Relaxed surfaces of AgLaO2 (R-3m)

Miller indices refer to the conventional cell with roughly a = 3.9 Å, c = 18.2 Å. A slab's termination, or an adsorbate's site, needn't be the most stable one. Unless it was free, the lattice is the bulk crystal's, which may come from another functional.

A (01-12) slab (3 Ag, 3 La and 6 O atoms), relaxed in RPBE:
12
Lattice="3.8722 0 0 0 6.6555 0 0 0 23.3567" pbc="T T F"
O 0 2.393 8.061
La 1.936 1.203 8.61
Ag 0 4.38 8.63
O 0 6.372 9.231
O 1.936 1.316 10.973
Ag 1.936 3.276 11.678
La 0 6.604 11.678
O 1.936 5.237 12.384
O 0 0.181 14.126
Ag 0 2.173 14.727
La 1.936 5.349 14.747
O 0 4.16 15.296

A (01-12) slab with H added as an adsorbate (6 Ag, 1 H, 6 La and 12 O atoms, net moment 1 μB), relaxed in RPBE with the first 14 atoms held:
25
Lattice="3.8722 6.6555 0 -3.8722 6.6555 0 0 0 23.3567" pbc="T T F"
O 0 2.393 6.811
O 0 9.048 6.811
Ag 0 4.38 7.38
La -1.936 7.859 7.36
La 1.936 7.859 7.36
Ag 0 11.035 7.38
O 0 6.372 7.981
O 0 13.027 7.981
O -1.936 7.971 9.723
O 1.936 7.971 9.723
La 0 6.604 10.428
Ag -1.936 9.932 10.428
Ag 1.936 9.932 10.428
La 0 13.26 10.428
O -1.965 5.262 11.144
O 1.965 5.264 11.142
Ag 0.01 2.422 12.795
O -0.004 6.809 12.839
O 0 0.146 12.97
Ag -0.008 8.82 13.438
La -1.992 5.419 13.508
La 1.99 5.421 13.507
O -0.002 10.807 14.044
O 0 4.779 14.939
H 0.009 4.111 15.64

A (01-12) slab (6 Ag, 6 La and 12 O atoms), relaxed in RPBE with the first 14 atoms held:
24
Lattice="3.8722 6.6555 0 -3.8722 6.6555 0 0 0 23.3567" pbc="T T F"
O 0 2.393 6.811
O 0 9.048 6.811
Ag 0 4.38 7.38
La -1.936 7.859 7.36
La 1.936 7.859 7.36
Ag 0 11.035 7.38
O 0 6.372 7.981
O 0 13.027 7.981
O -1.936 7.971 9.723
O 1.936 7.971 9.723
La 0 6.604 10.428
Ag -1.936 9.932 10.428
Ag 1.936 9.932 10.428
La 0 13.26 10.428
O -1.937 5.237 11.133
O 1.937 5.237 11.133
O 0 0.18 12.878
O 0 6.835 12.875
Ag 0 2.172 13.476
La -1.937 5.347 13.497
La 1.937 5.348 13.497
Ag 0 8.826 13.477
O 0 4.159 14.045
O 0 10.813 14.046
